Relaxed surfaces of SrCsI3 (Cmcm)

Miller indices refer to the conventional cell with roughly a = 4.8 Å, b = 15.9 Å, c = 12.4 Å. A slab's termination, or an adsorbate's site, needn't be the most stable one. Unless it was free, the lattice is the bulk crystal's, which may come from another functional.

A (130) slab (6 Cs, 18 I and 6 Sr atoms), relaxed in r2SCAN:
30
Lattice="10.8438 0 0 0 12.4436 0 0 0 25.3133" pbc="T T F"
I 6.85 3.111 8.105
Cs 2.926 3.111 8.31
I 10.742 0.598 8.774
I 10.742 5.624 8.774
Sr 7.616 0.136 9.273
Sr 7.616 6.086 9.273
I 4.391 6.71 9.381
I 4.391 11.955 9.381
I 8.256 9.333 9.461
Cs 1.362 9.333 9.575
Cs 10.617 3.111 11.862
I 3.586 3.111 12.1
I 7.553 0.683 12.451
I 7.553 5.539 12.451
Sr 4.322 0 12.657
Sr 4.322 6.222 12.657
I 1.092 6.905 12.863
I 1.092 11.761 12.863
I 5.059 9.333 13.213
Cs 8.872 9.333 13.451
Cs 7.283 3.111 15.738
I 4.254 0.489 15.932
I 0.389 3.111 15.853
I 4.254 5.733 15.932
Sr 1.029 6.358 16.04
Sr 1.029 12.307 16.04
I 8.747 6.82 16.539
I 8.747 11.845 16.539
Cs 5.718 9.333 17.003
I 1.794 9.333 17.208

A (001) slab (2 Cs, 6 I and 2 Sr atoms), relaxed in r2SCAN with the first 5 atoms held:
10
Lattice="4.8551 0 0 2.4276 8.0344 0 0 0 26.3043" pbc="T T F"
I 4.855 5.855 10.709
Sr 0 0 11.301
I 2.428 2.179 11.893
Cs 4.855 4.062 14.412
I 2.428 7.069 14.412
I 4.855 0.909 8.191
Cs 2.428 3.773 8.456
I 2.428 2.241 16.985
Sr 4.855 0.032 17.448
I 4.855 6.108 18.3

A (010) slab (4 Cs, 12 I and 4 Sr atoms), relaxed in r2SCAN:
20
Lattice="4.8551 0 0 0 12.4436 0 0 0 32.3596" pbc="T T F"
Cs 0 9.333 8.822
I 0 0.464 9.901
I 0 5.758 9.901
I 2.428 9.333 11.558
Sr 2.428 0.133 12.133
Sr 2.428 6.089 12.133
I 2.428 3.111 13.324
I 0 6.723 14.31
I 0 11.942 14.31
Cs 2.428 9.333 16.033
Cs 0 3.111 16.327
I 2.428 0.501 18.05
I 2.428 5.72 18.05
I 0 9.333 19.035
Sr 0 6.355 20.227
Sr 0 12.311 20.227
I 0 3.111 20.802
I 2.428 6.686 22.459
I 2.428 11.98 22.459
Cs 2.428 3.111 23.537

A (131) slab (6 Cs, 18 I and 6 Sr atoms), relaxed in r2SCAN with the first 10 atoms held:
30
Lattice="10.8438 0 0 3.2607 12.9531 0 0 0 25.7467" pbc="T T F"
I 8.298 7.787 11.646
I 10.828 11.616 11.73
Cs 10.593 1.232 11.916
Cs 12.157 7.725 11.858
Sr 7.583 10.955 11.887
I 4.338 10.294 12.044
I 3.607 1.171 12.128
I 7.568 3.504 13.129
Sr 4.322 3.979 13.615
I 11.921 4.454 14.101
I 11.586 8.997 8.046
I 6.852 2.348 8.325
Cs 4.438 9.283 8.336
I 13.998 12.872 8.264
Cs 2.962 2.329 8.526
I 7.614 11.472 8.604
Sr 10.886 12.061 8.551
I 10.827 4.479 9.8
Sr 7.704 4.865 10.249
I 4.46 5.531 10.583
Sr 4.223 9.824 15.2
I 7.433 10.535 15.188
I 4.948 6.709 15.294
Cs 8.832 6.707 15.481
I 11.927 9.243 15.471
Cs 10.431 12.939 15.517
I 0.176 0.014 15.755
I 4.412 2.502 16.569
Sr 1.241 2.818 16.817
I 9.571 3.993 18.157
